Relaxed structures: P63/mmc InSe(0001) on Immm CsO(011)

6 cells of InSe(0001) on 4 of CsO(011), with [1-210] along [3-11]; the film is strained by +2.8% and −2.7% in the plane and +0.0% along its normal. The learned potential PET-MAD placed the film on the substrate, for up to three pairs of terminations. DFT then relaxed up to 6 Å on each side of the interface, with the rest of the substrate held and the rest of the film rigid, and the same atoms of each slab alone.

The strained slab of P63/mmc InSe(0001) alone (36 In and 36 Se atoms), relaxed in r2SCAN+rVV10:
72
Lattice="-6.4211 4.9187 0 -4.2807 -9.8374 0 0 0 35.84" pbc="T T F"
Se -5.612 -4.609 6.8
Se -2.044 -2.972 6.799
Se -8.823 -2.151 6.799
Se -5.256 -0.513 6.799
Se -1.688 1.128 6.799
Se -4.898 3.588 6.801
In -6.887 -6.553 8.068
In -3.32 -4.914 8.069
In -10.098 -4.094 8.068
In -6.532 -2.453 8.069
In -2.963 -0.815 8.067
In -6.173 1.644 8.067
In -6.893 -6.555 10.862
In -3.326 -4.916 10.862
In -10.103 -4.096 10.863
In -6.536 -2.457 10.863
In -2.969 -0.817 10.863
In -6.179 1.643 10.862
Se -5.62 -4.61 12.125
Se -2.053 -2.971 12.125
Se -8.831 -2.151 12.125
Se -5.263 -0.511 12.125
Se -1.696 1.128 12.125
Se -4.907 3.587 12.125
Se -6.884 -6.571 15.259
Se -3.317 -4.931 15.259
Se -10.095 -4.111 15.259
Se -6.528 -2.472 15.259
Se -2.96 -0.832 15.259
Se -6.171 1.627 15.259
In -5.611 -4.627 16.523
In -2.044 -2.987 16.523
In -8.822 -2.167 16.523
In -5.255 -0.528 16.523
In -1.687 1.112 16.523
In -4.898 3.571 16.523
In -5.61 -4.638 19.316
In -2.042 -2.998 19.316
In -8.82 -2.178 19.316
In -5.253 -0.539 19.316
In -1.685 1.101 19.316
In -4.896 3.56 19.316
Se -6.884 -6.581 20.583
Se -3.317 -4.942 20.583
Se -10.094 -4.122 20.583
Se -6.527 -2.482 20.583
Se -2.96 -0.843 20.583
Se -6.17 1.616 20.583
Se -5.625 -4.623 23.715
Se -2.058 -2.983 23.715
Se -8.835 -2.163 23.715
Se -5.268 -0.524 23.715
Se -1.701 1.116 23.715
Se -4.911 3.575 23.715
In -6.898 -6.567 24.979
In -3.33 -4.927 24.979
In -10.108 -4.108 24.979
In -6.541 -2.468 24.979
In -2.974 -0.828 24.979
In -6.184 1.631 24.979
In -6.905 -6.561 27.775
In -3.338 -4.921 27.775
In -10.116 -4.102 27.775
In -6.548 -2.462 27.775
In -2.981 -0.822 27.775
In -6.192 1.637 27.775
Se -5.631 -4.618 29.041
Se -2.063 -2.978 29.041
Se -8.841 -2.158 29.041
Se -5.274 -0.519 29.041
Se -1.707 1.121 29.041
Se -4.917 3.58 29.041
